Relaxed structures from a DFT study of Hf(OEt)4 adsorbed on TiN(111), with a full layer of NH in the places of the next N

They can include metastable forms and reference structures, such as a clean host or a free molecule. Learned potentials proposed many of the starting structures, and made any amorphous part.

A slab (C8H39HfN76O23Ti76), relaxed in r2SCAN+rVV10 with the first 76 atoms held:
223
Lattice="13.0203 0 0 -6.5102 11.2759 0 0 0 34" pbc="T T F"
O 1.713 0.198 5
O 6.853 0.791 5
O 11.992 1.385 5
O 4.112 1.978 5
O 9.251 2.572 5
O 1.371 3.165 5
O 6.51 3.759 5
O -1.371 4.352 5
O 3.769 4.946 5
O 8.909 5.539 5
O 1.028 6.133 5
O 6.168 6.726 5
O -1.713 7.319 5
O 3.426 7.913 5
O -4.454 8.506 5
O 0.685 9.1 5
O 5.825 9.693 5
O -2.056 10.287 5
O 3.084 10.88 5
Ti 3.426 0.396 5.95
Ti 8.566 0.989 5.95
Ti 0.685 1.583 5.95
Ti 5.825 2.176 5.95
Ti 10.964 2.769 5.95
Ti 3.084 3.363 5.95
Ti 8.223 3.957 5.95
Ti 0.343 4.55 5.95
Ti 5.482 5.143 5.95
Ti -2.398 5.737 5.95
Ti 2.741 6.33 5.95
Ti 7.881 6.924 5.95
Ti 0 7.517 5.95
Ti 5.14 8.111 5.95
Ti -2.741 8.704 5.95
Ti 2.398 9.298 5.95
Ti -5.482 9.891 5.95
Ti -0.343 10.485 5.95
Ti 4.797 11.078 5.95
N 0 0 7.17
N 5.14 0.594 7.17
N 10.279 1.187 7.17
N 2.398 1.78 7.17
N 7.538 2.374 7.17
N -0.343 2.967 7.17
N 4.797 3.561 7.17
N 9.937 4.154 7.17
N 2.056 4.748 7.17
N 7.195 5.341 7.17
N -0.685 5.935 7.17
N 4.454 6.528 7.17
N -3.426 7.122 7.17
N 1.713 7.715 7.17
N 6.853 8.309 7.17
N -1.028 8.902 7.17
N 4.112 9.495 7.17
N -3.769 10.089 7.17
N 1.371 10.682 7.17
Ti 1.713 0.198 8.389
Ti 6.853 0.791 8.389
Ti 11.992 1.385 8.389
Ti 4.112 1.978 8.389
Ti 9.251 2.572 8.389
Ti 1.371 3.165 8.389
Ti 6.51 3.759 8.389
Ti -1.371 4.352 8.389
Ti 3.769 4.946 8.389
Ti 8.909 5.539 8.389
Ti 1.028 6.133 8.389
Ti 6.168 6.726 8.389
Ti -1.713 7.319 8.389
Ti 3.426 7.913 8.389
Ti -4.454 8.506 8.389
Ti 0.685 9.1 8.389
Ti 5.825 9.693 8.389
Ti -2.056 10.287 8.389
Ti 3.084 10.88 8.389
N 3.428 0.397 9.611
N 8.566 0.985 9.611
N 0.686 1.583 9.61
N 5.826 2.175 9.61
N 10.964 2.767 9.606
N 3.089 3.364 9.611
N 8.225 3.956 9.608
N 0.345 4.55 9.606
N 5.483 5.144 9.611
N -2.398 5.739 9.605
N 2.745 6.331 9.61
N 7.881 6.926 9.609
N 0 7.519 9.608
N 5.139 8.111 9.612
N -2.743 8.709 9.61
N 2.4 9.297 9.611
N -5.483 9.891 9.61
N -0.343 10.484 9.611
N 4.797 11.076 9.611
Ti 5.143 0.594 10.83
Ti 10.279 1.182 10.829
Ti 2.403 1.782 10.826
Ti 7.539 2.372 10.827
Ti -0.345 2.973 10.827
Ti 4.808 3.56 10.839
Ti 9.949 4.154 10.827
Ti 2.064 4.749 10.825
Ti 7.198 5.345 10.826
Ti -0.687 5.931 10.827
Ti 4.455 6.529 10.838
Ti -3.426 7.129 10.823
Ti 1.719 7.713 10.829
Ti 6.853 8.307 10.833
Ti -1.03 8.902 10.831
Ti 4.116 9.499 10.834
Ti -3.772 10.099 10.839
Ti 1.368 10.674 10.84
Ti -6.51 11.274 10.83
N 11.986 1.385 12.044
N 9.259 2.565 12.04
N 1.375 3.17 12.036
N 8.912 5.545 12.033
N 1.035 6.13 12.039
N -1.721 7.323 12.04
N 1.71 0.205 12.054
N 6.853 0.791 12.055
N 4.112 1.978 12.055
N 6.521 3.759 12.053
N -1.369 4.351 12.053
N 3.771 4.945 12.059
N 6.169 6.724 12.055
N 3.425 7.909 12.058
N -4.453 8.508 12.053
N 0.683 9.093 12.053
N 5.823 9.695 12.057
N -2.057 10.287 12.056
N 3.085 10.878 12.059
Ti 0.688 1.579 13.247
Ti 8.222 3.951 13.243
Ti 0.347 4.556 13.25
Ti 0.004 7.526 13.24
Ti 3.423 0.402 13.293
Ti 8.574 0.986 13.298
Ti 5.835 2.171 13.294
Ti 10.966 2.764 13.28
Ti 3.082 3.373 13.3
Ti 5.498 5.143 13.298
Ti -2.404 5.75 13.251
Ti 2.736 6.312 13.314
Ti 7.889 6.923 13.285
Ti 5.142 8.109 13.295
Ti -2.745 8.695 13.303
Ti 2.397 9.287 13.293
Ti -5.488 9.895 13.291
Ti -0.349 10.479 13.294
Ti 4.789 11.086 13.306
N 0.001 0.012 14.349
N 7.553 2.38 14.348
N 2.055 4.743 14.347
N 7.219 5.332 14.35
N 5.139 0.593 14.36
N 10.276 1.188 14.358
N 2.381 1.792 14.356
N -0.368 3.004 14.384
N 4.806 3.556 14.354
N 9.984 4.155 14.373
N -0.704 5.895 14.398
N 4.462 6.527 14.358
N -3.424 7.113 14.358
N 1.699 7.704 14.356
N 6.855 8.309 14.353
N -1.025 8.886 14.352
N 4.111 9.49 14.359
N -3.772 10.091 14.356
N 1.367 10.676 14.354
H 0.052 2.696 15.264
H 9.428 4.223 15.252
H 1.761 4.619 15.323
H -0.501 6.438 15.25
H 0.016 0.038 15.364
H 5.144 0.596 15.375
H 10.326 1.397 15.356
H 2.368 1.81 15.372
H 7.574 2.42 15.363
H 4.785 3.563 15.369
H 7.314 5.327 15.362
H 4.444 6.505 15.372
H -3.431 6.988 15.369
H 1.676 7.688 15.372
H 6.878 8.291 15.368
H -1.024 8.864 15.367
H 4.112 9.508 15.373
H -3.764 10.07 15.371
H 1.386 10.692 15.369
Hf -1.433 4.465 16.171
O 0.508 4.096 16.735
O 9.655 4.916 16.817
H 11.646 0.693 16.884
O 11.15 2.68 16.994
H 7.226 3.863 17.235
O -1.025 6.197 17.15
H -1.404 8.196 17.38
C 11.845 1.585 17.506
H -0.088 1.765 17.469
H 8.475 2.618 17.488
H -2.821 7.14 17.523
H 2.358 4.331 17.573
C 1.307 4.605 17.77
H 1.248 5.703 17.776
C -1.749 7.219 17.764
C 8.021 3.52 17.907
C 9.091 4.592 18.057
H 8.652 5.494 18.512
H 9.858 4.223 18.755
C 11.422 1.284 18.934
H 7.568 3.269 18.87
H 10.348 1.087 18.977
C 0.901 4.083 19.137
H 0.989 2.996 19.183
H 11.952 0.412 19.326
H -0.136 4.356 19.345
C -1.568 7.197 19.272
H -0.509 7.267 19.529
H 11.635 2.138 19.58
H -1.957 6.264 19.684
H -2.098 8.029 19.743
H 1.532 4.514 19.919

A slab (C8H39HfN76O23Ti76), relaxed in r2SCAN+rVV10 with the first 76 atoms held:
223
Lattice="13.0203 0 0 -6.5102 11.2759 0 0 0 34" pbc="T T F"
O 1.713 0.198 5
O 6.853 0.791 5
O 11.992 1.385 5
O 4.112 1.978 5
O 9.251 2.572 5
O 1.371 3.165 5
O 6.51 3.759 5
O -1.371 4.352 5
O 3.769 4.946 5
O 8.909 5.539 5
O 1.028 6.133 5
O 6.168 6.726 5
O -1.713 7.319 5
O 3.426 7.913 5
O -4.454 8.506 5
O 0.685 9.1 5
O 5.825 9.693 5
O -2.056 10.287 5
O 3.084 10.88 5
Ti 3.426 0.396 5.95
Ti 8.566 0.989 5.95
Ti 0.685 1.583 5.95
Ti 5.825 2.176 5.95
Ti 10.964 2.769 5.95
Ti 3.084 3.363 5.95
Ti 8.223 3.957 5.95
Ti 0.343 4.55 5.95
Ti 5.482 5.143 5.95
Ti -2.398 5.737 5.95
Ti 2.741 6.33 5.95
Ti 7.881 6.924 5.95
Ti 0 7.517 5.95
Ti 5.14 8.111 5.95
Ti -2.741 8.704 5.95
Ti 2.398 9.298 5.95
Ti -5.482 9.891 5.95
Ti -0.343 10.485 5.95
Ti 4.797 11.078 5.95
N 0 0 7.17
N 5.14 0.594 7.17
N 10.279 1.187 7.17
N 2.398 1.78 7.17
N 7.538 2.374 7.17
N -0.343 2.967 7.17
N 4.797 3.561 7.17
N 9.937 4.154 7.17
N 2.056 4.748 7.17
N 7.195 5.341 7.17
N -0.685 5.935 7.17
N 4.454 6.528 7.17
N -3.426 7.122 7.17
N 1.713 7.715 7.17
N 6.853 8.309 7.17
N -1.028 8.902 7.17
N 4.112 9.495 7.17
N -3.769 10.089 7.17
N 1.371 10.682 7.17
Ti 1.713 0.198 8.389
Ti 6.853 0.791 8.389
Ti 11.992 1.385 8.389
Ti 4.112 1.978 8.389
Ti 9.251 2.572 8.389
Ti 1.371 3.165 8.389
Ti 6.51 3.759 8.389
Ti -1.371 4.352 8.389
Ti 3.769 4.946 8.389
Ti 8.909 5.539 8.389
Ti 1.028 6.133 8.389
Ti 6.168 6.726 8.389
Ti -1.713 7.319 8.389
Ti 3.426 7.913 8.389
Ti -4.454 8.506 8.389
Ti 0.685 9.1 8.389
Ti 5.825 9.693 8.389
Ti -2.056 10.287 8.389
Ti 3.084 10.88 8.389
N 3.424 0.4 9.611
N 8.568 0.989 9.61
N 0.685 1.582 9.61
N 5.825 2.176 9.61
N 10.964 2.767 9.609
N 3.086 3.364 9.611
N 8.222 3.952 9.61
N 0.345 4.549 9.608
N 5.483 5.143 9.611
N -2.399 5.735 9.605
N 2.747 6.331 9.611
N 7.882 6.924 9.609
N 0.002 7.518 9.606
N 5.14 8.112 9.612
N -2.742 8.706 9.606
N 2.402 9.298 9.61
N -5.482 9.894 9.611
N -0.343 10.486 9.609
N 4.798 11.078 9.612
Ti 5.139 0.595 10.831
Ti 10.283 1.188 10.832
Ti 2.396 1.789 10.838
Ti 7.535 2.366 10.839
Ti -0.344 2.966 10.828
Ti 4.801 3.559 10.83
Ti 9.935 4.147 10.823
Ti 2.06 4.75 10.829
Ti 7.198 5.339 10.828
Ti -0.687 5.939 10.824
Ti 4.465 6.527 10.841
Ti -3.415 7.123 10.827
Ti 1.722 7.714 10.825
Ti 6.854 8.313 10.828
Ti -1.028 8.899 10.825
Ti 4.112 9.497 10.835
Ti -3.769 10.095 10.829
Ti 1.376 10.683 10.826
Ti -6.509 11.274 10.837
N -1.376 4.348 12.037
N 8.912 5.532 12.035
N 1.036 6.135 12.038
N -4.449 8.515 12.041
N 0.688 9.095 12.037
N -2.063 10.287 12.044
N 1.714 0.199 12.058
N 6.85 0.783 12.054
N 11.991 1.385 12.056
N 4.111 1.98 12.056
N 9.251 2.569 12.055
N 1.367 3.172 12.052
N 6.509 3.76 12.055
N 3.771 4.949 12.057
N 6.178 6.728 12.053
N -1.711 7.321 12.05
N 3.427 7.912 12.059
N 5.828 9.694 12.057
N 3.082 10.878 12.056
Ti 0.349 4.545 13.243
Ti 7.878 6.926 13.242
Ti -0.345 10.491 13.249
Ti 3.42 0.395 13.302
Ti 8.561 0.98 13.293
Ti 0.681 1.591 13.291
Ti 5.822 2.175 13.291
Ti 10.96 2.774 13.295
Ti 3.085 3.375 13.29
Ti 8.23 3.958 13.29
Ti 5.494 5.145 13.3
Ti -2.4 5.721 13.251
Ti 2.734 6.347 13.317
Ti 0.003 7.506 13.25
Ti 5.15 8.117 13.292
Ti -2.742 8.714 13.273
Ti 2.392 9.283 13.303
Ti -5.472 9.894 13.303
Ti 4.797 11.081 13.295
N 5.141 0.583 14.349
N 1.709 7.714 14.346
N -0.002 0.005 14.356
N 10.275 1.186 14.359
N 2.397 1.789 14.355
N 7.537 2.371 14.354
N -0.343 2.985 14.352
N 4.799 3.562 14.36
N 9.938 4.163 14.358
N 2.042 4.754 14.355
N 7.214 5.353 14.352
N -0.712 5.966 14.381
N 4.463 6.529 14.357
N -3.378 7.129 14.37
N 6.87 8.302 14.354
N -1.048 8.855 14.389
N 4.115 9.498 14.355
N -3.768 10.088 14.358
N 1.353 10.666 14.357
H -0.459 5.499 15.263
H -3.916 6.943 15.252
H 1.378 7.739 15.324
H -0.681 9.255 15.256
H 5.16 0.575 15.364
H 10.279 1.2 15.374
H 2.394 1.792 15.37
H 7.554 2.385 15.368
H -0.341 3.009 15.368
H 4.8 3.559 15.375
H 9.947 4.226 15.373
H 2.011 4.759 15.37
H 7.28 5.38 15.366
H 4.451 6.539 15.372
H 6.898 8.274 15.369
H 4.089 9.483 15.37
H -3.646 9.943 15.361
H 1.36 10.642 15.373
H -6.488 11.269 15.371
Hf -1.823 7.263 16.163
O 0.075 7.876 16.688
H 3.351 0.261 16.76
O -3.68 6.646 16.891
H -0.917 10.4 16.936
O -1.228 5.552 17.056
O -2.415 8.974 17.052
H 2.655 8.263 17.209
H -1.594 3.545 17.257
H -4.742 8.313 17.479
H 7.424 6.758 17.598
C -1.769 10.093 17.573
C 8.403 7.249 17.738
C -2.735 11.256 17.729
C -1.8 4.5 17.775
H 10.128 4.619 17.812
C 0.701 7.692 17.927
H 1.72 9.596 17.905
C 1.963 8.536 18.012
H 0.945 6.628 18.069
H 4.276 0.854 18.154
H -3.559 10.975 18.388
H -1.328 9.858 18.554
H 0.025 7.963 18.755
H 2.473 8.394 18.968
H -0.157 4.306 19.164
C -1.241 4.432 19.185
C 8.812 7.148 19.197
H -3.255 7.659 19.345
H 8.93 6.103 19.491
H -1.679 3.598 19.741
H -1.464 5.358 19.719
H 8.065 7.609 19.848

A slab (C8H39HfN76O23Ti76), relaxed in r2SCAN+rVV10 with the first 76 atoms held:
223
Lattice="13.0203 0 0 -6.5102 11.2759 0 0 0 34" pbc="T T F"
O 1.713 0.198 5
O 6.853 0.791 5
O 11.992 1.385 5
O 4.112 1.978 5
O 9.251 2.572 5
O 1.371 3.165 5
O 6.51 3.759 5
O -1.371 4.352 5
O 3.769 4.946 5
O 8.909 5.539 5
O 1.028 6.133 5
O 6.168 6.726 5
O -1.713 7.319 5
O 3.426 7.913 5
O -4.454 8.506 5
O 0.685 9.1 5
O 5.825 9.693 5
O -2.056 10.287 5
O 3.084 10.88 5
Ti 3.426 0.396 5.95
Ti 8.566 0.989 5.95
Ti 0.685 1.583 5.95
Ti 5.825 2.176 5.95
Ti 10.964 2.769 5.95
Ti 3.084 3.363 5.95
Ti 8.223 3.957 5.95
Ti 0.343 4.55 5.95
Ti 5.482 5.143 5.95
Ti -2.398 5.737 5.95
Ti 2.741 6.33 5.95
Ti 7.881 6.924 5.95
Ti 0 7.517 5.95
Ti 5.14 8.111 5.95
Ti -2.741 8.704 5.95
Ti 2.398 9.298 5.95
Ti -5.482 9.891 5.95
Ti -0.343 10.485 5.95
Ti 4.797 11.078 5.95
N 0 0 7.17
N 5.14 0.594 7.17
N 10.279 1.187 7.17
N 2.398 1.78 7.17
N 7.538 2.374 7.17
N -0.343 2.967 7.17
N 4.797 3.561 7.17
N 9.937 4.154 7.17
N 2.056 4.748 7.17
N 7.195 5.341 7.17
N -0.685 5.935 7.17
N 4.454 6.528 7.17
N -3.426 7.122 7.17
N 1.713 7.715 7.17
N 6.853 8.309 7.17
N -1.028 8.902 7.17
N 4.112 9.495 7.17
N -3.769 10.089 7.17
N 1.371 10.682 7.17
Ti 1.713 0.198 8.389
Ti 6.853 0.791 8.389
Ti 11.992 1.385 8.389
Ti 4.112 1.978 8.389
Ti 9.251 2.572 8.389
Ti 1.371 3.165 8.389
Ti 6.51 3.759 8.389
Ti -1.371 4.352 8.389
Ti 3.769 4.946 8.389
Ti 8.909 5.539 8.389
Ti 1.028 6.133 8.389
Ti 6.168 6.726 8.389
Ti -1.713 7.319 8.389
Ti 3.426 7.913 8.389
Ti -4.454 8.506 8.389
Ti 0.685 9.1 8.389
Ti 5.825 9.693 8.389
Ti -2.056 10.287 8.389
Ti 3.084 10.88 8.389
N 3.427 0.394 9.608
N 8.567 0.99 9.609
N 0.684 1.581 9.607
N 5.825 2.176 9.608
N 10.969 2.772 9.613
N 3.083 3.364 9.609
N 8.227 3.957 9.611
N 0.344 4.55 9.61
N 5.484 5.144 9.607
N -2.395 5.736 9.612
N 2.741 6.331 9.61
N 7.882 6.924 9.609
N 0.001 7.518 9.608
N 5.139 8.11 9.611
N -2.741 8.704 9.609
N 2.399 9.299 9.609
N -5.482 9.891 9.609
N -0.345 10.489 9.611
N 4.795 11.075 9.611
Ti 5.134 0.603 10.841
Ti 10.283 1.19 10.83
Ti 2.4 1.779 10.825
Ti 7.54 2.374 10.827
Ti -0.332 2.972 10.842
Ti 4.799 3.564 10.826
Ti 9.935 4.154 10.832
Ti 2.059 4.75 10.825
Ti 7.199 5.341 10.828
Ti -0.676 5.931 10.836
Ti 4.456 6.524 10.832
Ti -3.423 7.121 10.831
Ti 1.716 7.718 10.832
Ti 6.854 8.308 10.83
Ti -1.027 8.903 10.822
Ti 4.112 9.492 10.837
Ti -3.77 10.088 10.83
Ti 1.371 10.681 10.828
Ti 6.508 11.275 10.826
N 1.714 0.195 12.046
N 6.852 0.794 12.049
N 11.99 1.382 12.05
N 4.108 1.977 12.049
N 1.37 3.173 12.046
N 6.51 3.758 12.047
N 3.761 4.947 12.045
N 6.167 6.726 12.049
N -1.714 7.32 12.044
N -4.455 8.504 12.05
N 0.684 9.106 12.046
N 9.256 2.574 12.051
N -1.345 4.354 12.067
N 8.915 5.538 12.052
N 1.035 6.121 12.053
N 3.424 7.912 12.054
N 5.823 9.69 12.052
N -2.059 10.287 12.051
N 3.083 10.88 12.051
Ti 3.083 3.32 13.226
Ti 3.417 0.396 13.302
Ti 8.563 0.994 13.274
Ti 0.685 1.568 13.261
Ti 5.82 2.184 13.287
Ti 10.979 2.769 13.298
Ti 8.228 3.957 13.284
Ti 0.37 4.549 13.341
Ti 5.482 5.146 13.272
Ti -2.384 5.736 13.294
Ti 2.731 6.361 13.274
Ti 7.885 6.92 13.282
Ti -0.005 7.529 13.253
Ti 5.134 8.1 13.293
Ti -2.742 8.707 13.283
Ti 2.391 9.301 13.3
Ti -5.487 9.881 13.28
Ti -0.347 10.489 13.283
Ti 4.797 11.077 13.292
N 2.394 1.772 14.343
N -0.342 2.959 14.334
N 4.787 3.569 14.339
N 7.193 5.339 14.348
N -0.688 5.939 14.333
N 4.454 6.52 14.348
N 1.707 7.734 14.335
N -1.029 8.9 14.347
N 5.139 0.595 14.355
N 10.277 1.187 14.352
N 7.536 2.376 14.354
N 9.937 4.153 14.354
N -3.423 7.12 14.353
N 6.854 8.304 14.354
N 4.11 9.497 14.357
N -3.772 10.083 14.356
N 1.367 10.69 14.354
N -6.509 11.273 14.35
N 2.059 4.782 14.562
H 3.018 4.633 14.921
H 2.28 1.887 15.348
H -0.157 2.905 15.336
H -0.542 6.065 15.335
H 1.592 7.598 15.337
H 0.041 -0.001 15.364
H 5.136 0.592 15.37
H 10.239 1.189 15.366
H 7.534 2.376 15.368
H 4.788 3.613 15.352
H 9.967 4.152 15.369
H 7.178 5.34 15.362
H 4.422 6.416 15.36
H -3.417 7.114 15.368
H 6.847 8.293 15.369
H -1.026 8.879 15.361
H 4.102 9.47 15.371
H -3.78 10.092 15.37
H 1.378 10.709 15.368
H 11.878 1.365 16.777
O 0.604 6.425 16.843
H 0.68 9.098 16.818
O 0.993 2.966 16.885
Hf 1.74 4.798 16.9
O 3.728 4.956 16.869
H 4.789 2.497 17.196
H 5.712 4.83 17.329
H -1.105 7.426 17.349
H 1.195 1.066 17.614
C -0.076 7.287 17.715
C -0.856 1.703 17.776
C 0.634 1.988 17.828
C 4.736 4.583 17.773
C 0.623 8.632 17.805
H -1.423 2.609 18.005
C 4.682 3.1 18.103
H 1.641 8.504 18.18
H 11.89 0.929 18.497
H 0.088 9.306 18.479
H 3.723 2.85 18.564
H 4.649 5.17 18.698
H -0.146 6.83 18.712
H 0.921 2.321 18.835
H 5.482 2.824 18.795
O 1.746 4.805 18.848
H 3.272 6.746 19.878
C 2.108 4.955 20.184
H 2.967 4.307 20.412
H 1.596 7.047 20.357
C 2.458 6.396 20.517
H 1.281 4.62 20.827
H 2.771 6.489 21.56

A slab (C8H39HfN76O23Ti76), relaxed in r2SCAN+rVV10 with the first 76 atoms held:
223
Lattice="13.0203 0 0 -6.5102 11.2759 0 0 0 34" pbc="T T F"
O 1.713 0.198 5
O 6.853 0.791 5
O 11.992 1.385 5
O 4.112 1.978 5
O 9.251 2.572 5
O 1.371 3.165 5
O 6.51 3.759 5
O -1.371 4.352 5
O 3.769 4.946 5
O 8.909 5.539 5
O 1.028 6.133 5
O 6.168 6.726 5
O -1.713 7.319 5
O 3.426 7.913 5
O -4.454 8.506 5
O 0.685 9.1 5
O 5.825 9.693 5
O -2.056 10.287 5
O 3.084 10.88 5
Ti 3.426 0.396 5.95
Ti 8.566 0.989 5.95
Ti 0.685 1.583 5.95
Ti 5.825 2.176 5.95
Ti 10.964 2.769 5.95
Ti 3.084 3.363 5.95
Ti 8.223 3.957 5.95
Ti 0.343 4.55 5.95
Ti 5.482 5.143 5.95
Ti -2.398 5.737 5.95
Ti 2.741 6.33 5.95
Ti 7.881 6.924 5.95
Ti 0 7.517 5.95
Ti 5.14 8.111 5.95
Ti -2.741 8.704 5.95
Ti 2.398 9.298 5.95
Ti -5.482 9.891 5.95
Ti -0.343 10.485 5.95
Ti 4.797 11.078 5.95
N 0 0 7.17
N 5.14 0.594 7.17
N 10.279 1.187 7.17
N 2.398 1.78 7.17
N 7.538 2.374 7.17
N -0.343 2.967 7.17
N 4.797 3.561 7.17
N 9.937 4.154 7.17
N 2.056 4.748 7.17
N 7.195 5.341 7.17
N -0.685 5.935 7.17
N 4.454 6.528 7.17
N -3.426 7.122 7.17
N 1.713 7.715 7.17
N 6.853 8.309 7.17
N -1.028 8.902 7.17
N 4.112 9.495 7.17
N -3.769 10.089 7.17
N 1.371 10.682 7.17
Ti 1.713 0.198 8.389
Ti 6.853 0.791 8.389
Ti 11.992 1.385 8.389
Ti 4.112 1.978 8.389
Ti 9.251 2.572 8.389
Ti 1.371 3.165 8.389
Ti 6.51 3.759 8.389
Ti -1.371 4.352 8.389
Ti 3.769 4.946 8.389
Ti 8.909 5.539 8.389
Ti 1.028 6.133 8.389
Ti 6.168 6.726 8.389
Ti -1.713 7.319 8.389
Ti 3.426 7.913 8.389
Ti -4.454 8.506 8.389
Ti 0.685 9.1 8.389
Ti 5.825 9.693 8.389
Ti -2.056 10.287 8.389
Ti 3.084 10.88 8.389
N 3.427 0.396 9.61
N 8.566 0.99 9.609
N 0.686 1.583 9.61
N 5.826 2.176 9.61
N 10.965 2.77 9.61
N 3.084 3.363 9.61
N 8.224 3.957 9.61
N 0.343 4.55 9.61
N 5.483 5.144 9.61
N -2.397 5.736 9.609
N 2.742 6.331 9.61
N 7.881 6.924 9.609
N 0.001 7.517 9.61
N 5.14 8.111 9.609
N -2.74 8.705 9.609
N 2.399 9.297 9.609
N -5.481 9.892 9.609
N -0.342 10.485 9.61
N 4.799 11.078 9.609
Ti 0.003 0 10.832
Ti 5.142 0.593 10.831
Ti 10.282 1.186 10.829
Ti 2.4 1.779 10.831
Ti 7.539 2.375 10.834
Ti -0.342 2.968 10.831
Ti 4.801 3.562 10.832
Ti 9.939 4.153 10.831
Ti 2.057 4.75 10.833
Ti 7.199 5.341 10.834
Ti -0.683 5.936 10.835
Ti 4.457 6.53 10.83
Ti -3.425 7.122 10.826
Ti 1.716 7.715 10.833
Ti 6.853 8.309 10.829
Ti -1.025 8.903 10.831
Ti 4.113 9.497 10.83
Ti -3.769 10.089 10.835
Ti 1.373 10.682 10.83
N 11.993 1.386 12.049
N 4.113 1.978 12.05
N 1.37 3.166 12.05
N 3.77 4.947 12.049
N 8.909 5.538 12.048
N 6.166 6.727 12.05
N -1.711 7.32 12.048
N -4.455 8.506 12.047
N 5.826 9.691 12.05
N 3.085 10.88 12.047
N 1.713 0.197 12.053
N 6.852 0.791 12.05
N 9.254 2.574 12.05
N 6.512 3.759 12.055
N -1.368 4.349 12.052
N 1.029 6.132 12.056
N 3.428 7.911 12.05
N 0.684 9.101 12.051
N -2.053 10.288 12.05
Ti 3.426 0.396 13.286
Ti 8.57 0.987 13.272
Ti 0.689 1.58 13.281
Ti 5.826 2.18 13.287
Ti 10.966 2.771 13.289
Ti 3.085 3.362 13.28
Ti 8.222 3.959 13.29
Ti 0.345 4.549 13.293
Ti 5.482 5.143 13.286
Ti -2.403 5.737 13.272
Ti 2.741 6.328 13.288
Ti 7.884 6.931 13.274
Ti 0.005 7.517 13.288
Ti 5.139 8.11 13.287
Ti -2.735 8.7 13.272
Ti 2.401 9.301 13.274
Ti -5.483 9.893 13.288
Ti -0.341 10.486 13.29
Ti 4.794 11.078 13.273
N 7.542 2.371 14.349
N -0.689 5.936 14.348
N -3.766 10.085 14.345
N 13.017 0 14.353
N 5.14 0.594 14.358
N 10.28 1.185 14.354
N 2.401 1.782 14.354
N -0.341 2.965 14.36
N 4.795 3.56 14.351
N 9.936 4.156 14.358
N 2.059 4.744 14.353
N 7.198 5.346 14.353
N 4.455 6.527 14.36
N -3.425 7.122 14.352
N 1.716 7.719 14.354
N 6.855 8.309 14.358
N -1.028 8.901 14.358
N 4.111 9.497 14.353
N 1.373 10.684 14.354
H 12.946 0.003 15.365
H 5.115 0.634 15.371
H 10.282 1.176 15.369
H 2.403 1.795 15.369
H 7.592 2.315 15.358
H -0.294 2.924 15.372
H 4.773 3.573 15.367
H 9.943 4.161 15.373
H 2.087 4.718 15.368
H 7.21 5.415 15.364
H -0.751 5.933 15.358
H 4.447 6.496 15.375
H -3.423 7.115 15.367
H 1.761 7.772 15.366
H 6.85 8.301 15.372
H -1.026 8.897 15.373
H 4.112 9.495 15.367
H -3.725 10.016 15.353
H 1.386 10.682 15.369
H 1.676 0.062 16.549
H 6.657 3.775 16.565
H 0.975 6.211 16.57
H 6.363 1.356 17.085
H -0.659 4.392 17.054
H -2.446 10.836 17.058
C 2.077 0.233 17.555
C 6.297 3.46 17.552
O 4.897 3.56 17.567
O 1.957 4.733 17.569
C 0.963 5.723 17.553
O 2.411 1.59 17.68
H -3.501 9.566 17.7
C 6.754 2.043 17.841
H 7.845 1.979 17.829
C -0.409 5.133 17.818
H -1.174 5.915 17.799
C -3.227 10.621 17.792
Hf 3.093 3.306 18.2
H 6.713 4.152 18.296
H 1.199 6.485 18.307
H -5.226 11.271 18.276
H 6.401 1.716 18.823
H -0.438 4.648 18.797
H -2.819 10.784 18.792
O 3.126 3.34 20.113
H 3.743 0.905 21.07
H 1.985 1.111 21.051
C 3.085 2.922 21.449
C 2.907 1.419 21.549
H 4.014 3.227 21.945
H 2.26 3.436 21.957
H 2.86 1.103 22.593

The free adsorbate (C8H20HfO4), relaxed in r2SCAN+rVV10:
33
C8H20HfO4
Hf 0.148 -0.236 -0.375
C -3.575 -0.985 -1.156
C -2.8 0.171 -1.757
O -1.491 0.218 -1.268
H -4.594 -1.013 -1.547
H -3.087 -1.933 -1.39
H -3.624 -0.886 -0.07
H -2.77 0.079 -2.85
H -3.299 1.121 -1.527
C 3.588 0.866 -1.852
C 2.733 -0.257 -2.408
O 1.561 -0.421 -1.664
H 3.864 0.658 -0.817
H 3.039 1.809 -1.876
H 4.502 0.983 -2.438
H 3.296 -1.198 -2.4
H 2.468 -0.048 -3.452
C 0.229 -2.352 2.925
C -0.09 -2.897 1.547
O -0.078 -1.884 0.584
H 1.217 -1.888 2.932
H -0.504 -1.598 3.216
H 0.217 -3.151 3.669
H -1.079 -3.373 1.549
H 0.639 -3.667 1.267
C -0.681 3.174 1.235
C 0.547 2.357 1.588
O 0.592 1.161 0.863
H -0.682 3.419 0.171
H -1.59 2.611 1.455
H -0.703 4.105 1.805
H 1.457 2.933 1.381
H 0.549 2.122 2.66
